Relaxed structures: Pca21 ZrO2(100) on P212121 GeF2(100)

3 cells of ZrO2(100) on 2 of GeF2(100), with [010] along [010]; the film is strained by +4.2% and +0.5% in the plane and −1.2% along its normal. The learned potential PET-MAD placed the film on the substrate, for up to three pairs of terminations. DFT then relaxed up to 6 Å on each side of the interface, with the rest of the substrate held and the rest of the film rigid, and the same atoms of each slab alone.

The interface (72 F, 36 Ge, 84 O and 42 Zr atoms), relaxed in r2SCAN+rVV10:
234
Lattice="5.0903 0 0 0 15.9039 0 0 0 53.76" pbc="T T F"
Ge 2.649 5.119 7.185
Ge 2.649 13.071 7.185
F 1.273 6.227 7.814
F 1.273 14.178 7.814
F 4.541 0.213 8.206
F 2.059 3.742 8.199
F 4.541 8.165 8.206
F 2.059 11.694 8.199
F 3.81 5.65 8.639
F 3.81 13.602 8.639
Ge 0.031 2.851 9.394
Ge 0.02 6.976 9.377
Ge 0.031 10.803 9.394
Ge 0.02 14.928 9.377
F 1.28 1.584 10.081
F 1.28 9.536 10.081
F 3.044 7.572 10.528
F 3.044 15.523 10.528
F 0.544 4.048 10.681
F 0.544 12 10.681
F 3.83 2.12 10.847
F 3.83 10.072 10.847
Ge 2.552 0.966 11.653
Ge 2.552 8.918 11.653
Ge 2.557 4.947 11.826
Ge 2.557 12.898 11.826
F 1.353 6.185 12.54
F 1.353 14.137 12.54
F 4.635 0.231 12.796
F 4.635 8.183 12.796
F 2.073 3.723 13.131
F 2.073 11.675 13.131
F 3.895 5.687 13.265
F 3.895 13.639 13.265
Ge 0.04 2.977 14.031
Ge 0.04 10.929 14.031
Ge 5.051 6.953 14.08
Ge 5.051 14.905 14.08
F 1.195 1.711 14.846
F 1.195 9.663 14.846
F 3.017 7.699 14.98
F 3.017 15.651 14.98
F 0.472 4.229 15.336
F 0.472 12.181 15.336
F 3.74 2.265 15.47
F 3.74 10.217 15.47
Ge 2.506 4.975 16.236
Ge 2.506 12.927 16.236
Ge 2.585 0.999 16.285
Ge 2.585 8.951 16.285
F 1.35 6.241 17.051
F 1.35 14.193 17.051
F 4.619 0.253 17.186
F 4.619 8.205 17.186
F 2.073 3.723 17.541
F 2.073 11.675 17.541
F 3.895 5.687 17.675
F 3.895 13.639 17.675
Ge 0.04 2.977 18.441
Ge 0.04 10.929 18.441
Ge 5.051 6.953 18.49
Ge 5.051 14.905 18.49
F 1.195 1.711 19.256
F 1.195 9.663 19.256
F 3.017 7.699 19.391
F 3.017 15.651 19.391
F 0.472 4.229 19.746
F 0.472 12.181 19.746
F 3.74 2.265 19.88
F 3.74 10.217 19.88
Ge 2.506 4.975 20.646
Ge 2.506 12.927 20.646
Ge 2.585 0.999 20.695
Ge 2.585 8.951 20.695
F 1.35 6.241 21.462
F 1.35 14.193 21.462
F 4.643 8.21 21.59
F 4.676 0.192 21.696
F 2.072 3.725 21.9
F 2.054 11.711 21.905
F 3.908 5.704 22.096
F 3.935 13.595 22.199
Ge 5.086 6.944 22.844
Ge 0.048 14.801 22.936
Ge 5.066 2.758 23.003
F 1.368 1.751 23.723
Ge 4.974 10.864 23.743
F 2.888 7.768 23.838
F 3.166 15.663 23.887
F 0.491 4.189 24.111
F 1.479 9.991 24.158
F 3.98 2.117 24.63
Ge 2.338 4.676 24.91
F 4.124 9.668 25.14
F 0.234 12.113 25.116
Ge 2.659 0.839 25.245
Ge 2.501 8.536 25.407
F 1.381 6.106 25.54
F 2.028 14.129 25.926
F 3.866 6.811 26.188
F 1.92 3.65 26.31
F 4.521 0.111 26.498
Ge 1.921 12.451 26.452
Ge 5.026 6.636 27.58
Ge 0.315 1.056 27.766
F 0.716 13.015 27.853
F 3.824 4.951 28.34
F 3.162 15.052 28.565
O 3.891 1.799 28.738
O 3.413 12.359 28.726
O 3.856 7.499 28.803
O 0.971 10.115 28.913
O 0.662 15.611 29.033
O 1.199 4.771 29.079
Zr 4.631 13.809 29.515
Zr 4.936 3.395 29.649
Zr 2.479 0.604 29.932
Zr 2.541 5.952 29.902
Zr 4.998 8.826 29.948
Zr 2.224 11.356 29.914
O 1.351 2.344 30.449
O 1.403 7.591 30.482
O 1.118 12.97 30.544
O 3.824 4.565 30.934
O 3.528 9.935 30.874
O 3.775 15.145 30.993
O 3.689 1.884 31.305
O 3.573 12.547 31.312
O 3.765 7.22 31.368
O 1.013 10.099 31.588
O 1.395 5.05 31.687
O 1.371 15.7 31.666
Zr 2.38 3.216 32.256
Zr 2.38 8.475 32.275
Zr 2.324 13.898 32.276
Zr 4.761 0.57 32.546
Zr 4.821 5.851 32.574
Zr 4.69 11.237 32.57
O 0.712 2.436 33.103
O 0.733 7.68 33.145
O 0.684 13.004 33.138
O 3.41 4.537 33.583
O 3.374 9.864 33.552
O 3.39 15.15 33.607
O 3.412 1.895 33.86
O 3.403 7.213 33.878
O 3.379 12.512 33.871
O 0.695 5.093 34.314
O 0.695 10.395 34.314
O 0.695 15.696 34.314
Zr 4.76 3.214 34.861
Zr 4.76 8.515 34.861
Zr 4.76 13.816 34.861
Zr 2.384 0.564 35.184
Zr 2.384 5.865 35.184
Zr 2.384 11.166 35.184
O 1.364 2.45 35.73
O 1.364 7.751 35.73
O 1.364 13.052 35.73
O 3.759 4.55 36.224
O 3.759 9.851 36.224
O 3.759 15.152 36.224
O 3.759 1.9 36.424
O 3.759 7.201 36.424
O 3.759 12.503 36.424
O 1.365 5.099 36.919
O 1.365 10.4 36.919
O 1.365 15.701 36.919
Zr 2.383 3.213 37.464
Zr 2.383 8.514 37.464
Zr 2.383 13.815 37.464
Zr 4.761 0.563 37.788
Zr 4.761 5.864 37.788
Zr 4.761 11.165 37.788
O 0.692 2.445 38.335
O 0.692 7.746 38.335
O 0.692 13.047 38.335
O 3.389 4.548 38.827
O 3.389 9.849 38.827
O 3.389 15.15 38.827
O 3.387 1.895 39.027
O 3.387 7.197 39.027
O 3.387 12.498 39.027
O 0.695 5.093 39.521
O 0.695 10.395 39.521
O 0.695 15.696 39.521
Zr 4.76 3.214 40.068
Zr 4.76 8.515 40.068
Zr 4.76 13.816 40.068
Zr 2.384 0.564 40.391
Zr 2.384 5.865 40.391
Zr 2.384 11.166 40.391
O 1.364 2.45 40.937
O 1.364 7.751 40.937
O 1.364 13.052 40.937
O 3.749 4.562 41.363
O 3.749 9.863 41.363
O 3.749 15.164 41.363
O 3.735 1.893 41.736
O 3.735 7.194 41.736
O 3.735 12.495 41.736
O 1.342 5.028 42.103
O 1.342 10.329 42.103
O 1.342 15.63 42.103
Zr 2.342 3.246 42.7
Zr 2.342 8.547 42.7
Zr 2.342 13.848 42.7
Zr 4.783 0.537 42.993
Zr 4.783 5.838 42.993
Zr 4.783 11.14 42.993
O 0.848 2.221 43.593
O 0.848 7.522 43.593
O 0.848 12.824 43.593
O 3.527 4.473 43.904
O 3.527 9.774 43.904
O 3.527 15.075 43.904
O 3.556 1.771 44.518
O 3.556 7.072 44.518
O 3.556 12.374 44.518
O 0.903 4.745 44.703
O 0.903 10.046 44.703
O 0.903 15.347 44.703
Zr 4.888 3.157 45.396
Zr 4.888 8.458 45.396
Zr 4.888 13.759 45.396
Zr 2.411 0.428 45.559
Zr 2.411 5.729 45.559
Zr 2.411 11.03 45.559
O 1.087 1.893 46.285
O 1.087 7.195 46.285
O 1.087 12.496 46.285
O 3.603 4.415 46.473
O 3.603 9.716 46.473
O 3.603 15.018 46.473

The strained slab of Pca21 ZrO2(100) alone (84 O and 42 Zr atoms), relaxed in r2SCAN+rVV10:
126
Lattice="5.0903 0 0 0 15.9039 0 0 0 32" pbc="T T F"
O 3.044 1.254 7.138
O 3.044 6.555 7.138
O 3.044 11.856 7.139
O 0.553 3.982 7.349
O 0.553 9.284 7.349
O 0.553 14.585 7.349
Zr 4.266 2.537 8.025
Zr 4.266 7.838 8.026
Zr 4.266 13.139 8.026
Zr 1.786 5.287 8.204
Zr 1.786 10.588 8.204
Zr 1.786 15.89 8.204
O 0.585 1.476 8.964
O 3.206 3.984 8.989
O 0.586 6.777 8.964
O 3.206 9.285 8.989
O 0.586 12.079 8.964
O 3.206 14.587 8.989
O 3.231 1.496 9.767
O 3.231 6.797 9.767
O 3.231 12.098 9.767
O 0.944 4.51 10.073
O 0.944 9.811 10.072
O 0.944 15.113 10.072
Zr 2.289 3.064 10.729
Zr 2.289 8.365 10.729
Zr 2.289 13.666 10.728
Zr 4.743 0.553 10.889
Zr 4.743 5.854 10.889
Zr 4.743 11.156 10.889
O 0.625 2.233 11.559
O 0.625 7.534 11.559
O 0.625 12.835 11.559
O 3.345 4.438 11.875
O 3.345 9.739 11.875
O 3.345 15.041 11.875
O 3.335 1.818 12.293
O 3.335 7.119 12.293
O 3.335 12.42 12.293
O 0.621 5.013 12.706
O 0.621 10.314 12.706
O 0.621 15.615 12.706
Zr 4.686 3.133 13.253
Zr 4.686 8.434 13.253
Zr 4.686 13.735 13.253
Zr 2.31 0.483 13.577
Zr 2.31 5.784 13.577
Zr 2.31 11.085 13.577
O 1.291 2.369 14.122
O 1.291 7.67 14.122
O 1.291 12.971 14.122
O 3.685 4.468 14.617
O 3.685 9.77 14.617
O 3.685 15.071 14.617
O 3.686 1.819 14.816
O 3.686 7.12 14.816
O 3.686 12.422 14.816
O 1.291 5.018 15.311
O 1.291 10.319 15.311
O 1.291 15.62 15.311
Zr 2.31 3.132 15.856
Zr 2.31 8.433 15.856
Zr 2.31 13.734 15.856
Zr 4.687 0.482 16.18
Zr 4.687 5.783 16.18
Zr 4.687 11.084 16.18
O 0.619 2.364 16.728
O 0.619 7.665 16.728
O 0.619 12.966 16.728
O 3.316 4.467 17.22
O 3.316 9.768 17.22
O 3.316 15.069 17.22
O 3.313 1.814 17.419
O 3.313 7.116 17.419
O 3.313 12.417 17.419
O 0.621 5.013 17.913
O 0.621 10.314 17.913
O 0.621 15.615 17.913
Zr 4.686 3.133 18.46
Zr 4.686 8.434 18.46
Zr 4.686 13.735 18.46
Zr 2.31 0.483 18.784
Zr 2.31 5.784 18.784
Zr 2.31 11.085 18.784
O 1.291 2.369 19.329
O 1.291 7.67 19.329
O 1.291 12.971 19.329
O 3.676 4.481 19.755
O 3.676 9.782 19.755
O 3.676 15.083 19.755
O 3.661 1.812 20.128
O 3.661 7.113 20.128
O 3.661 12.414 20.128
O 1.269 4.947 20.495
O 1.269 10.248 20.495
O 1.269 15.549 20.495
Zr 2.269 3.165 21.093
Zr 2.269 8.466 21.093
Zr 2.269 13.767 21.093
Zr 4.709 0.456 21.385
Zr 4.709 5.757 21.385
Zr 4.709 11.059 21.385
O 0.775 2.14 21.986
O 0.775 7.441 21.986
O 0.775 12.743 21.986
O 3.453 4.392 22.297
O 3.453 9.693 22.297
O 3.453 14.994 22.297
O 3.483 1.69 22.91
O 3.483 6.991 22.91
O 3.483 12.293 22.91
O 0.829 4.664 23.095
O 0.829 9.965 23.095
O 0.829 15.266 23.095
Zr 4.815 3.076 23.789
Zr 4.815 8.377 23.789
Zr 4.815 13.678 23.789
Zr 2.337 0.347 23.951
Zr 2.337 5.648 23.951
Zr 2.337 10.949 23.951
O 1.014 1.812 24.677
O 1.014 7.114 24.677
O 1.014 12.415 24.677
O 3.53 4.334 24.865
O 3.53 9.635 24.865
O 3.53 14.936 24.865
